Relaxed structures: Cmc21 Cs2Se3(110) on R-3m NaYS2(0001)

1 cell of Cs2Se3(110) on 4 of NaYS2(0001), with [1-10] along [1-100]; the film is strained by −1.8% and −3.1% in the plane and +1.7% along its normal. The learned potential PET-MAD placed the film on the substrate, for up to three pairs of terminations. DFT then relaxed up to 6 Å on each side of the interface, with the rest of the substrate held and the rest of the film rigid, and the same atoms of each slab alone.

The interface (16 Cs, 12 Na, 24 S, 24 Se and 12 Y atoms), relaxed in r2SCAN+rVV10:
88
Lattice="-5.9381 -3.4283 0 3.9587 -6.8567 0 0 0 60.48" pbc="T T F"
Na -0.03 -6.873 6.966
Na -2.009 -3.445 6.966
S -0.016 -4.58 8.315
S -1.995 -1.152 8.315
S -1.971 -7.993 8.376
S -3.95 -4.564 8.376
Y 1.997 -5.706 9.828
Y 0.018 -2.277 9.828
Y -2.002 -5.727 9.894
Y -3.981 -2.298 9.894
S 3.936 -6.869 11.371
S 0.021 -6.843 11.369
S -1.959 -3.414 11.369
S 1.956 -3.441 11.371
Na -1.979 -8 13.146
Na -3.959 -4.571 13.146
Na 0 -4.571 13.146
Na -1.979 -1.143 13.146
S -1.979 -5.714 14.909
S 1.979 -5.714 14.909
S -3.959 -2.286 14.909
S 0 -2.286 14.909
Y 0 -6.857 16.424
Y -1.979 -3.428 16.424
Y 1.979 -3.428 16.424
Y 0 0 16.424
S -1.979 -8 17.939
S -3.959 -4.571 17.939
S 0 -4.571 17.939
S -1.979 -1.143 17.939
Na -1.979 -5.714 19.702
Na 1.979 -5.714 19.702
Na -3.959 -2.286 19.702
Na 0 -2.286 19.702
S -1.966 -10.27 21.471
S -3.944 -6.856 21.478
S -0.018 -6.863 21.483
S -1.977 -3.441 21.471
Y -2.002 -8.001 23.023
Y 1.997 -7.986 22.955
Y -3.96 -4.58 22.982
Y 0.022 -4.574 22.988
S -1.975 -5.68 24.549
S 1.993 -5.736 24.504
S -3.958 -2.291 24.49
S 0.006 -2.288 24.47
Na 0.013 -6.838 25.986
Na -1.95 -3.324 25.972
Cs -5.658 -3.745 27.232
Se 0.907 -8.358 28.191
Se 1.595 -6.468 29.504
Se -3.783 -6.335 30.13
Cs -1.196 -3.907 30.231
Cs -0.916 -8.208 31.34
Se 2.657 -7.375 31.389
Se -4.042 -4.992 32.077
Se -2.112 -5.439 33.425
Cs 1.468 -4.795 33.592
Cs -1.681 -2.041 34.554
Se -1.308 -9.551 34.716
Se -0.711 -7.625 35.986
Cs -3.494 -5.117 36.755
Se -0.078 -4.299 36.959
Se 0.517 -8.504 37.832
Cs 2.949 -5.969 38.039
Se -0.23 -2.789 38.8
Se 1.738 -3.217 40.075
Cs -0.62 -6.001 40.242
Cs -3.769 -3.247 41.204
Se 2.542 -7.328 41.366
Se -2.799 -8.83 42.636
Cs 0.356 -2.895 43.405
Se -2.166 -5.505 43.609
Se -1.571 -9.71 44.482
Cs 0.861 -7.174 44.69
Se -2.318 -3.995 45.451
Se -0.351 -4.422 46.726
Cs -2.708 -7.206 46.892
Cs 0.081 -1.024 47.854
Se 0.454 -8.533 48.016
Se 1.048 -6.577 49.258
Cs -1.656 -4.06 50.116
Se 1.81 -3.298 50.191
Se 2.281 -7.435 51.111
Cs -1.126 -8.427 51.398
Se -4.352 -5.253 52.041
Se -2.55 -5.721 53.506
Cs 0.964 -4.927 53.474

The strained slab of Cmc21 Cs2Se3(110) alone (16 Cs and 24 Se atoms), relaxed in r2SCAN+rVV10:
40
Lattice="-5.9381 -3.4283 0 3.9587 -6.8567 0 0 0 40.32" pbc="T T F"
Se 0.903 -8.27 7.377
Cs -5.496 -4.073 7.411
Se 1.407 -6.48 8.844
Cs -1.428 -4.008 9.473
Se -3.983 -6.464 9.778
Se 2.575 -7.417 10.692
Cs -0.965 -8.222 10.768
Se -4.096 -4.966 11.631
Se -2.101 -5.431 12.863
Cs 1.48 -4.787 13.03
Cs -1.669 -2.033 13.991
Se -1.296 -9.542 14.153
Se -0.699 -7.616 15.424
Cs -3.482 -5.109 16.192
Se -0.066 -4.291 16.397
Se 0.529 -8.496 17.269
Cs 2.961 -5.96 17.477
Se -0.219 -2.78 18.238
Se 1.749 -3.208 19.513
Cs -0.608 -5.992 19.68
Cs -3.757 -3.238 20.641
Se 2.554 -7.319 20.803
Se -2.788 -8.822 22.074
Cs 0.368 -2.886 22.842
Se -2.154 -5.496 23.047
Se -1.559 -9.701 23.919
Cs 0.873 -7.166 24.127
Se -2.307 -3.986 24.888
Se -0.339 -4.414 26.163
Cs -2.697 -7.198 26.33
Cs 0.093 -1.016 27.291
Se 0.466 -8.525 27.453
Se 1.06 -6.569 28.695
Cs -1.644 -4.052 29.553
Se 1.821 -3.289 29.628
Se 2.293 -7.427 30.548
Cs -1.114 -8.419 30.835
Se -4.34 -5.244 31.479
Se -2.539 -5.713 32.943
Cs 0.976 -4.919 32.911
